Relaxed surfaces of AlSbTi2Pt2 (I-42d)

Miller indices refer to the conventional cell with roughly a = 6.1 Å, c = 12.1 Å. A slab's termination, or an adsorbate's site, needn't be the most stable one. Unless it was free, the lattice is the bulk crystal's, which may come from another functional.

A (112) slab (6 Al, 12 Pt, 6 Sb and 12 Ti atoms), relaxed in PBEsol with the first 12 atoms held:
36
Lattice="7.4171 0 0 0 8.5708 0 0 0 23.4777" pbc="T T F"
Ti 7.364 4.285 10.848
Ti 3.656 6.428 10.848
Ti 0.042 0 10.914
Ti 3.75 2.143 10.914
Pt 4.972 4.228 11.708
Pt 1.263 6.486 11.708
Pt 4.905 0.058 11.803
Pt 1.196 2.085 11.803
Al 2.465 0 12.63
Al 6.174 2.143 12.63
Sb 2.465 4.285 12.63
Sb 6.174 6.428 12.63
Ti 6.162 2.185 7.563
Ti 2.485 4.319 7.57
Ti 6.194 6.395 7.57
Ti 2.453 8.528 7.563
Pt 3.751 2.205 8.209
Pt 0.043 8.509 8.209
Pt 7.37 4.341 8.253
Pt 3.661 6.372 8.253
Sb 1.241 2.151 9.124
Al 4.931 4.298 9.126
Al 1.222 6.416 9.126
Sb 4.949 8.562 9.124
Ti 4.91 0.024 14.395
Ti 1.201 2.119 14.395
Ti 4.93 4.249 14.435
Ti 1.222 6.464 14.435
Pt 6.205 2.186 15.176
Pt 2.398 4.332 15.234
Pt 6.106 6.382 15.234
Pt 2.497 8.527 15.176
Al 7.396 4.321 15.782
Al 3.688 6.393 15.782
Sb 3.682 2.16 16.094
Sb 7.391 8.553 16.094

A (101) slab (8 Al, 16 Pt, 8 Sb and 16 Ti atoms), relaxed in PBEsol:
48
Lattice="6.0605 0 0 0 13.5397 0 0 0 25.5389" pbc="T T F"
Pt 1.549 10.079 7.625
Sb 3.247 7.954 7.822
Sb 0.05 1.483 7.946
Ti 0.044 8.202 8.209
Ti 3.186 1.597 8.279
Pt 1.435 6.074 8.84
Pt 4.468 12.917 8.87
Al 2.951 4.114 9.411
Ti 5.989 4.058 9.374
Ti 3.03 10.867 9.426
Al 6.014 10.913 9.355
Pt 1.607 2.024 10.127
Pt 4.628 8.805 10.079
Ti 3.019 6.742 10.641
Al 6.022 6.738 10.736
Ti 6.055 13.509 10.686
Al 2.995 13.527 10.781
Pt 4.524 4.771 11.33
Pt 1.497 11.553 11.349
Ti 3.016 2.659 12.111
Sb 6.023 2.698 12.111
Ti 6.053 9.44 12.064
Sb 3.006 9.469 12.093
Pt 1.409 7.44 12.747
Pt 4.439 0.668 12.792
Sb 2.993 5.41 13.427
Ti 6.047 5.45 13.428
Sb 6.036 12.179 13.446
Ti 3.023 12.208 13.475
Pt 1.494 3.337 14.209
Pt 4.527 10.095 14.19
Al 2.991 1.37 14.803
Al 6.025 8.121 14.758
Ti 6.05 1.366 14.898
Ti 3.025 8.139 14.853
Pt 4.637 6.084 15.412
Pt 1.598 12.843 15.46
Al 5.981 3.995 16.128
Ti 0 10.781 16.113
Ti 2.959 4.05 16.164
Al 2.984 10.734 16.184
Pt 4.465 2.034 16.699
Pt 1.437 8.731 16.669
Ti 0.156 6.512 17.26
Ti 3.075 13.446 17.33
Sb 3.081 6.625 17.593
Sb 0.217 0.154 17.717
Pt 4.58 11.569 17.914

A (110) slab (6 Al, 12 Pt, 6 Sb and 12 Ti atoms), relaxed in PBEsol:
36
Lattice="7.4171 0 0 -2.4651 6.9955 0 0 0 25.5293" pbc="T T F"
Sb 1.345 6.922 7.154
Ti 3.699 5.204 7.461
Pt -1.243 6.089 7.539
Ti 1.384 1.689 7.553
Pt 3.688 2.671 7.592
Al 6.004 3.613 7.608
Pt 0.053 2.671 9.452
Ti 0.082 5.256 9.525
Sb 7.376 0.022 9.595
Ti 4.876 1.721 9.555
Al 2.471 3.522 9.592
Pt 2.434 6.08 9.604
Al 3.706 0.001 11.706
Ti 1.289 1.722 11.69
Pt 3.677 2.577 11.657
Sb -1.228 3.502 11.665
Ti 3.673 5.275 11.7
Pt -1.193 6.172 11.756
Al 7.415 0.001 13.824
Ti 4.998 1.722 13.839
Ti -0.036 5.275 13.829
Pt 2.515 6.172 13.773
Pt -0.032 2.577 13.872
Sb 2.48 3.502 13.864
Sb 3.668 0.022 15.934
Al -1.237 3.522 15.938
Pt -1.274 6.08 15.925
Ti 1.168 1.721 15.975
Ti 3.791 5.256 16.005
Pt 3.762 2.671 16.078
Pt -0.021 2.671 17.937
Al 2.295 3.613 17.921
Ti 5.092 1.689 17.977
Pt 2.465 6.089 17.991
Ti -0.009 5.204 18.068
Sb -2.363 6.922 18.375

A (100) slab (8 Al, 16 Pt, 8 Sb and 16 Ti atoms), relaxed in PBEsol:
48
Lattice="6.0605 0 0 0 12.1076 0 0 0 26.8209" pbc="T T F"
Pt 1.531 7.508 7.646
Pt 4.564 10.54 7.674
Sb 2.843 0.2 8.679
Sb 0.005 3.048 8.704
Al 3.053 6.015 8.904
Ti 5.982 5.988 8.902
Al 0.019 9.033 8.874
Ti 3.047 9.029 8.918
Ti 3.083 3.157 8.961
Ti 6.037 12.105 8.956
Pt 4.559 7.535 10.335
Pt 1.602 4.51 10.43
Pt 1.43 10.62 10.383
Pt 4.528 1.53 10.462
Ti 3.026 0.061 11.843
Al 6.05 0.013 11.894
Al 3.036 3.024 11.927
Ti 6.058 2.975 11.874
Sb 0.008 6.039 11.926
Ti 3.027 5.989 11.928
Ti 0.006 9.131 11.88
Sb 3.023 9.078 11.893
Pt 1.513 1.514 13.314
Pt 4.467 4.535 13.431
Pt 4.624 10.589 13.39
Pt 1.517 7.568 13.507
Sb 0.008 3.025 14.928
Ti 3.025 3.078 14.941
Al 3.041 6.066 14.927
Ti 3.033 9.029 14.947
Al 6.055 9.077 14.894
Ti 0.003 12.043 14.893
Sb 3.022 12.093 14.895
Ti 0.005 6.115 14.978
Pt 1.6 4.566 16.437
Pt 4.562 7.584 16.359
Pt 1.428 10.563 16.391
Pt 4.532 1.482 16.486
Al 3.011 2.979 17.947
Ti 6.044 2.975 17.903
Ti 3.053 6.051 17.865
Ti 6.008 9.211 17.86
Ti 3.108 12.042 17.918
Al 6.037 12.069 17.917
Sb 0.187 6.253 18.142
Sb 3.025 9.102 18.116
Pt 4.527 4.486 19.147
Pt 1.499 1.454 19.174

A (111) slab (12 Al, 24 Pt, 12 Sb and 24 Ti atoms), relaxed in PBEsol with the first 28 atoms held:
72
Lattice="8.5708 0 0 -4.2854 12.8436 0 0 0 26.8387" pbc="T T F"
Ti 4.285 1.369 11.39
Ti 0 1.478 11.428
Al -2.143 7.845 11.409
Sb 2.143 7.845 11.409
Pt 2.085 2.87 11.859
Pt 6.486 2.831 11.969
Al 0 4.277 12.419
Sb 4.285 4.277 12.419
Ti -2.143 10.644 12.4
Ti 2.143 10.753 12.438
Pt 0.058 12.145 12.869
Pt 4.228 12.106 12.979
Sb 2.143 0.709 13.429
Al 6.428 0.709 13.429
Ti 0 7.076 13.41
Ti 4.285 7.185 13.448
Pt -2.201 8.576 13.879
Pt 2.201 8.538 13.989
Ti 6.428 3.508 14.42
Sb 0 9.984 14.439
Al 4.285 9.984 14.439
Ti 2.143 3.617 14.458
Pt 0.058 5.008 14.889
Pt 4.228 4.969 14.999
Al 2.143 6.416 15.449
Sb 6.428 6.416 15.449
Ti 4.285 12.783 15.43
Ti 4.285 0.048 15.468
Ti 4.232 2.871 7.529
Ti 0.02 2.934 7.656
Pt 6.375 4.261 8.025
Pt 2.161 4.18 8.051
Sb -0.007 5.915 8.191
Al 4.26 5.464 8.516
Ti 2.096 12.127 8.534
Ti -2.115 12.17 8.539
Pt 0.062 0.723 8.842
Pt 4.219 0.641 8.883
Al 2.161 2.085 9.414
Sb 6.406 2.069 9.41
Ti -0.038 8.583 9.443
Ti 4.331 8.592 9.509
Pt 2.078 9.995 9.829
Pt -2.085 9.93 9.896
Ti 2.075 4.964 10.407
Ti 6.478 5.056 10.418
Al -0.01 11.376 10.388
Sb 4.289 11.396 10.386
Pt 4.346 6.461 10.835
Pt -0.059 6.408 10.952
Pt 6.355 1.406 15.88
Pt 2.204 1.404 16.025
Sb -0.019 2.794 16.366
Al 4.303 2.829 16.395
Ti -2.188 9.272 16.521
Ti 2.165 9.269 16.495
Pt 4.314 10.715 16.874
Pt -0.054 10.655 16.96
Al -2.125 11.995 17.164
Ti 0.038 5.678 17.534
Ti 4.263 5.653 17.495
Sb 2.104 12.135 17.656
Pt 2.102 7.108 17.893
Pt -2.094 7.021 17.981
Al -0.032 8.444 18.129
Ti 6.389 2.066 18.41
Ti 2.165 2.221 18.392
Sb 4.302 8.519 18.439
Pt -0.077 3.478 18.849
Pt 4.342 3.481 18.787
Al 6.438 4.814 19.179
Sb 2.145 4.89 19.491

A (102) slab (10 Al, 20 Pt, 10 Sb and 20 Ti atoms), relaxed in PBEsol:
60
Lattice="6.0605 0 0 0 17.1322 0 0 0 23.3818" pbc="T T F"
Sb 3.179 2.153 7.185
Sb 3.168 15.01 7.207
Ti 0.104 6.404 7.421
Ti 0.039 2.093 7.525
Pt 1.51 4.289 7.536
Ti 0.07 10.785 7.459
Ti 0.018 15.026 7.54
Pt 1.467 0.015 7.579
Al 2.818 6.42 7.576
Pt 1.491 8.567 7.561
Al 2.806 10.706 7.591
Pt 1.476 12.859 7.581
Pt 4.542 10.794 9.442
Ti 3.045 0.042 9.547
Pt 4.466 6.415 9.485
Ti 3.037 8.531 9.522
Ti 3.066 12.888 9.48
Pt 4.562 2.065 9.622
Ti 3.041 4.237 9.568
Sb 6.025 4.281 9.606
Sb 5.998 8.582 9.606
Al 6.056 12.857 9.57
Pt 4.642 14.998 9.573
Al 6.051 17.122 9.588
Pt 1.52 0.053 11.636
Ti 0.015 2.096 11.677
Al 3.041 2.138 11.715
Pt 1.609 4.281 11.691
Al 3.041 6.423 11.667
Ti 0.015 6.466 11.705
Pt 1.52 8.508 11.746
Ti 0.006 10.75 11.71
Sb 3.033 10.708 11.669
Pt 1.438 12.847 11.691
Ti 0.006 14.944 11.672
Sb 3.033 14.985 11.712
Ti 3.041 4.324 13.814
Sb 6.025 4.28 13.776
Pt 4.562 6.496 13.76
Ti 3.045 8.519 13.834
Al 6.051 8.572 13.794
Pt 4.642 10.696 13.808
Al 6.056 12.837 13.811
Sb 5.998 17.111 13.775
Ti 3.037 0.031 13.86
Pt 4.466 2.146 13.897
Ti 3.066 12.806 13.902
Pt 4.542 14.9 13.939
Al 2.818 2.141 15.806
Pt 1.51 4.272 15.846
Pt 1.467 8.546 15.802
Ti 0.018 10.667 15.841
Pt 1.476 12.834 15.801
Al 2.806 14.988 15.791
Pt 1.491 17.126 15.821
Ti 0.039 6.469 15.857
Ti 0.07 14.908 15.923
Ti 0.104 2.157 15.961
Sb 3.179 6.409 16.197
Sb 3.168 10.683 16.175

A (211) slab (16 Al, 32 Pt, 16 Sb and 32 Ti atoms), relaxed in PBEsol with the first 38 atoms held:
96
Lattice="11.3345 0 0 0.0143 14.8342 0 0 0 25.2795" pbc="T T F"
Pt 8.121 3.742 10.692
Pt 8.128 11.159 10.692
Sb 3.24 2.473 10.951
Ti 8.942 6.134 10.964
Sb 3.248 9.89 10.951
Ti 8.949 13.551 10.964
Pt 4.118 4.979 11.246
Pt 4.125 12.396 11.246
Al 10.528 3.709 11.612
Ti 4.895 7.371 11.625
Al 10.535 11.126 11.612
Ti 4.902 14.788 11.625
Pt 11.318 6.148 11.871
Pt 11.325 13.565 11.871
Ti 0.779 1.284 12.261
Al 6.481 4.946 12.273
Ti 0.786 8.701 12.261
Al 6.488 12.363 12.273
Pt 7.227 7.385 12.64
Pt 7.234 14.802 12.64
Ti 8.067 2.521 12.922
Sb 2.434 6.182 12.935
Ti 8.074 9.938 12.922
Sb 2.441 13.599 12.935
Pt 3.261 1.271 13.337
Pt 3.268 8.688 13.337
Sb 9.714 0.002 13.596
Ti 4.081 3.663 13.608
Sb 9.721 7.419 13.596
Ti 4.089 11.08 13.608
Pt 10.592 2.507 13.891
Pt 10.599 9.925 13.891
Al 5.667 1.238 14.257
Ti 0.034 4.899 14.27
Al 5.674 8.655 14.257
Ti 0.042 12.316 14.27
Pt 6.457 3.677 14.516
Pt 6.464 11.094 14.516
Sb 0.847 3.536 7.565
Pt 5.648 4.921 7.583
Sb 0.878 10.929 7.558
Ti 6.453 7.165 7.974
Sb 8.373 4.822 8.117
Pt 1.582 6.13 8.144
Sb 8.229 12.167 8.131
Pt 1.536 13.534 8.144
Ti 2.365 1.216 8.389
Ti 2.383 8.627 8.4
Pt 8.936 7.433 8.778
Pt 9.028 14.741 8.801
Al 3.934 6.137 8.923
Al 3.866 13.577 8.913
Ti 9.844 2.481 8.953
Ti 9.82 9.862 8.962
Pt 4.791 8.555 9.221
Pt 4.747 1.1 9.324
Ti 5.616 11.13 9.489
Al 11.329 0.001 9.624
Al 11.307 7.394 9.6
Ti 6.401 13.559 9.605
Ti 5.666 3.724 9.679
Pt 0.751 9.816 10.048
Pt 0.753 2.415 10.051
Sb 7.281 1.301 10.198
Ti 1.562 4.949 10.267
Sb 7.262 8.709 10.292
Ti 1.547 12.341 10.263
Al 1.552 9.88 14.849
Al 1.544 2.468 14.871
Ti 7.223 6.175 14.902
Ti 7.255 13.578 14.928
Pt 2.437 4.823 15.302
Pt 2.449 12.231 15.306
Ti 3.254 7.294 15.543
Ti 3.238 14.704 15.543
Sb 8.982 3.808 15.669
Sb 8.969 11.074 15.743
Pt 9.764 6.328 15.925
Pt 9.742 13.631 15.909
Ti 3.925 2.491 16.117
Ti 3.934 9.941 16.112
Ti 10.57 1.15 16.319
Ti 10.569 8.669 16.353
Pt 5.662 0.199 16.48
Sb 4.965 5.011 16.518
Pt 5.673 7.626 16.485
Sb 4.977 12.44 16.528
Al 0.805 6.249 16.679
Al 0.796 13.609 16.689
Ti 6.598 2.488 16.835
Ti 6.615 9.915 16.837
Pt 1.721 8.544 16.946
Pt 1.681 1.084 16.957
Al 8.095 7.614 17.225
Al 8.063 0.008 17.352
Pt 8.94 2.202 17.801
